Relaxed structures: I4/mmm VNi3(112) on P63/mmc WSe2(0001)

4 cells of VNi3(112) on 9 of WSe2(0001), with [20-1] along [11-20]; the film is strained by +0.4% and −0.9% in the plane and +0.3% along its normal. The learned potential PET-MAD placed the film on the substrate, for up to three pairs of terminations. DFT then relaxed up to 6 Å on each side of the interface, with the rest of the substrate held and the rest of the film rigid, and the same atoms of each slab alone.

The interface (72 Ni, 72 Se, 24 V and 36 W atoms), relaxed in r2SCAN+rVV10:
204
Lattice="9.8979 0 0 -4.949 8.5719 0 0 0 50.4" pbc="T T F"
Se 1.656 0.946 7.426
Se 4.955 0.946 7.426
Se 8.255 0.946 7.426
Se 0.006 3.803 7.426
Se 3.306 3.803 7.426
Se 6.605 3.803 7.426
Se -1.643 6.66 7.426
Se 1.656 6.66 7.426
Se 4.955 6.66 7.426
W 0.004 1.898 9.089
W 3.303 1.898 9.089
W 6.602 1.898 9.089
W -1.646 4.755 9.089
W 1.653 4.755 9.089
W 4.953 4.755 9.089
W -3.296 7.613 9.089
W 0.004 7.613 9.089
W 3.303 7.613 9.089
Se 1.654 0.945 10.75
Se 4.953 0.945 10.75
Se 8.252 0.945 10.75
Se 0.004 3.802 10.75
Se 3.303 3.802 10.75
Se 6.603 3.802 10.75
Se -1.646 6.66 10.75
Se 1.653 6.66 10.75
Se 4.953 6.66 10.75
Se 0 1.905 14.066
Se 3.299 1.905 14.066
Se 6.599 1.905 14.066
Se -1.65 4.762 14.066
Se 1.65 4.762 14.066
Se 4.949 4.762 14.066
Se -3.299 7.619 14.066
Se 0 7.619 14.066
Se 3.299 7.619 14.066
W 1.65 0.952 15.732
W 4.949 0.952 15.732
W 8.248 0.952 15.732
W 0 3.81 15.732
W 3.299 3.81 15.732
W 6.599 3.81 15.732
W -1.65 6.667 15.732
W 1.65 6.667 15.732
W 4.949 6.667 15.732
Se 0 1.905 17.398
Se 3.299 1.905 17.398
Se 6.599 1.905 17.398
Se -1.65 4.762 17.398
Se 1.65 4.762 17.398
Se 4.949 4.762 17.398
Se -3.299 7.619 17.398
Se 0 7.619 17.398
Se 3.299 7.619 17.398
Se 1.65 0.952 20.607
Se 4.949 0.952 20.607
Se 8.248 0.952 20.607
Se 0 3.81 20.607
Se 3.299 3.81 20.607
Se 6.599 3.81 20.607
Se -1.65 6.667 20.607
Se 1.65 6.667 20.607
Se 4.949 6.667 20.607
W 0 1.905 22.274
W 3.299 1.905 22.274
W 6.599 1.905 22.274
W -1.65 4.762 22.274
W 1.65 4.762 22.274
W 4.949 4.762 22.274
W -3.299 7.619 22.274
W 0 7.619 22.274
W 3.299 7.619 22.274
Se 1.65 0.952 23.94
Se 4.949 0.952 23.94
Se 8.248 0.952 23.94
Se 0 3.81 23.94
Se 3.299 3.81 23.94
Se 6.599 3.81 23.94
Se -1.65 6.667 23.94
Se 1.65 6.667 23.94
Se 4.949 6.667 23.94
Se 0 1.94 27.207
Se 3.299 1.917 27.22
Se 6.576 1.917 27.151
Se -1.644 4.785 27.207
Se 1.633 4.779 27.199
Se 4.925 4.757 27.169
Se -3.296 7.648 27.155
Se 3.261 7.641 27.168
Se -0.012 7.654 27.22
W 8.209 0.991 28.826
W 6.588 3.795 28.826
W 4.942 6.69 28.791
W 1.641 0.946 28.858
W 4.977 0.996 28.886
W 0.007 3.842 28.892
W 3.269 3.837 28.864
W -1.682 6.703 28.859
W 1.635 6.668 28.862
Se 4.955 4.81 30.498
Se -3.364 7.609 30.511
Se 3.32 7.643 30.498
Se -0.017 1.901 30.551
Se 3.285 1.914 30.587
Se 6.614 1.939 30.559
Se -1.688 4.79 30.55
Se 1.66 4.797 30.585
Se -0.021 7.644 30.587
Ni 4.862 5.202 32.814
Ni -3.733 7.401 32.81
Ni 3.61 7.377 32.817
Ni 2.436 0.951 32.946
Ni 7.32 0.97 32.932
Ni -1.312 3.089 32.916
Ni 6.121 3.054 32.934
Ni 2.364 5.211 32.855
Ni -1.287 7.403 32.942
V -0.067 1.003 32.984
Ni 4.888 0.955 32.983
Ni 1.142 3.089 32.956
V 3.636 3.069 32.968
V -2.492 5.214 32.981
Ni -0.081 5.211 32.957
V 1.145 7.38 32.966
V 3.606 5.928 34.824
Ni 1.157 1.64 34.92
V 6.085 1.646 34.908
Ni 8.575 1.644 34.943
V -0.105 3.785 34.901
Ni 2.388 3.796 34.938
Ni 4.864 3.809 34.88
Ni 7.33 3.807 34.94
Ni 1.151 5.944 34.938
Ni 6.092 5.948 34.876
Ni -1.33 5.951 34.918
V -2.572 8.077 34.878
Ni 2.399 8.079 34.882
Ni 4.865 8.072 34.876
Ni 3.625 1.67 34.959
Ni -0.075 8.078 34.961
Ni 1.126 0.206 36.934
Ni 6.089 0.219 36.944
Ni -0.104 2.358 36.944
Ni 4.848 2.364 36.946
Ni -1.343 4.503 36.945
Ni 3.608 4.506 36.929
Ni -2.591 6.645 36.932
Ni 2.375 6.643 36.933
Ni 4.831 6.639 36.929
Ni 3.597 0.211 36.954
V 8.56 0.211 36.959
V 2.368 2.364 36.977
Ni 7.312 2.357 36.958
Ni 1.127 4.5 36.951
V 6.076 4.511 36.959
V -0.103 6.643 36.976
V 4.808 0.909 38.949
V -1.378 3.052 38.949
V 2.333 5.195 38.949
V -3.853 7.338 38.949
Ni -0.137 0.914 38.965
Ni 2.335 0.911 38.97
Ni 7.283 0.909 38.971
Ni 1.097 3.052 38.971
Ni 3.575 3.057 38.965
Ni 6.046 3.054 38.97
Ni -2.611 5.2 38.965
Ni -0.14 5.196 38.97
Ni 4.809 5.195 38.971
Ni -1.378 7.338 38.971
Ni 1.1 7.343 38.965
Ni 3.572 7.339 38.97
V 1.085 1.618 41.031
Ni 3.549 1.604 40.969
Ni 6.016 1.61 41.001
Ni 8.492 1.616 40.97
Ni 7.261 3.747 40.969
Ni -0.17 3.753 41.001
Ni 2.306 3.759 40.97
V 4.797 3.761 41.031
V -1.389 5.904 41.031
Ni 1.075 5.89 40.969
Ni 3.542 5.896 41.001
Ni 6.018 5.902 40.97
Ni -2.644 8.039 41.001
Ni -0.168 8.045 40.97
V 2.323 8.047 41.031
Ni 4.786 8.033 40.969
V 3.518 0.167 42.92
V 7.23 2.309 42.92
V 1.043 4.452 42.92
V 4.755 6.595 42.92
Ni 1.056 0.194 42.979
Ni 6.023 0.165 42.978
Ni 8.482 0.176 43.002
Ni -0.163 2.308 42.978
Ni 2.296 2.319 43.002
Ni 4.768 2.337 42.979
Ni -1.418 4.48 42.979
Ni 3.549 4.45 42.978
Ni 6.008 4.462 43.002
Ni -2.638 6.593 42.978
Ni -0.178 6.605 43.002
Ni 2.294 6.623 42.979

The strained slab of I4/mmm VNi3(112) alone (72 Ni and 24 V atoms), relaxed in r2SCAN+rVV10:
96
Lattice="9.8979 0 0 -4.949 8.5719 0 0 0 24" pbc="T T F"
Ni 4.86 0.943 6.916
Ni -1.326 3.086 6.916
Ni 2.386 5.229 6.916
Ni -3.801 7.372 6.916
V -0.095 0.941 7.039
Ni 2.379 0.902 6.962
Ni 7.292 0.963 6.962
Ni 6.091 3.045 6.962
Ni 1.105 3.106 6.962
V 3.616 3.084 7.039
V -2.57 5.227 7.039
Ni -0.095 5.188 6.962
Ni 4.817 5.249 6.962
Ni 3.616 7.331 6.962
Ni -1.369 7.392 6.962
V 1.142 7.37 7.039
Ni 1.131 1.647 8.943
V 6.055 1.634 8.893
V -0.131 3.777 8.893
Ni 4.843 3.791 8.943
Ni -1.343 5.933 8.943
V 3.581 5.92 8.893
V -2.606 8.063 8.893
Ni 2.368 8.076 8.943
Ni 3.606 1.647 8.976
Ni 8.553 1.648 8.979
Ni 2.367 3.791 8.979
Ni 7.317 3.79 8.976
Ni 1.131 5.933 8.976
Ni 6.079 5.934 8.979
Ni -0.107 8.077 8.979
Ni 4.843 8.076 8.976
Ni 1.107 0.203 10.981
Ni 3.571 0.2 10.992
Ni 6.053 0.207 10.979
V 8.529 0.205 11.006
Ni -0.133 2.35 10.979
V 2.343 2.348 11.006
Ni 4.819 2.346 10.981
Ni 7.282 2.343 10.992
Ni -1.367 4.489 10.981
Ni 1.096 4.486 10.992
Ni 3.579 4.493 10.979
V 6.054 4.491 11.006
Ni -2.607 6.636 10.979
V -0.132 6.634 11.006
Ni 2.344 6.632 10.981
Ni 4.808 6.629 10.992
Ni -0.165 0.902 13.005
Ni 2.307 0.898 13.01
V 4.78 0.896 12.989
Ni 7.255 0.896 13.011
V -1.407 3.039 12.989
Ni 1.069 3.039 13.011
Ni 3.547 3.045 13.005
Ni 6.018 3.041 13.01
Ni -2.639 5.188 13.005
Ni -0.168 5.184 13.01
V 2.305 5.182 12.989
Ni 4.78 5.183 13.011
V -3.881 7.325 12.989
Ni -1.406 7.325 13.011
Ni 1.072 7.33 13.005
Ni 3.544 7.327 13.01
Ni 3.521 1.591 15.008
Ni 5.989 1.597 15.041
Ni 8.464 1.603 15.009
Ni -0.198 3.74 15.041
Ni 2.278 3.746 15.009
Ni 7.233 3.735 15.008
Ni 1.047 5.878 15.008
Ni 3.514 5.883 15.041
Ni 5.99 5.889 15.009
Ni -2.672 8.026 15.041
Ni -0.196 8.032 15.009
Ni 4.758 8.021 15.008
V 1.057 1.605 15.07
V 4.769 3.748 15.07
V -1.417 5.891 15.07
V 2.295 8.034 15.07
Ni 1.028 0.182 17.019
V 3.49 0.154 16.959
Ni 5.995 0.152 17.018
Ni 8.454 0.163 17.042
Ni -0.191 2.295 17.018
Ni 2.268 2.306 17.042
Ni 4.74 2.325 17.019
V 7.202 2.297 16.959
V 1.015 4.44 16.959
Ni 3.521 4.438 17.018
Ni 5.98 4.449 17.042
Ni -1.446 4.468 17.019
Ni -2.666 6.581 17.018
Ni -0.206 6.592 17.042
Ni 2.266 6.611 17.019
V 4.727 6.583 16.959
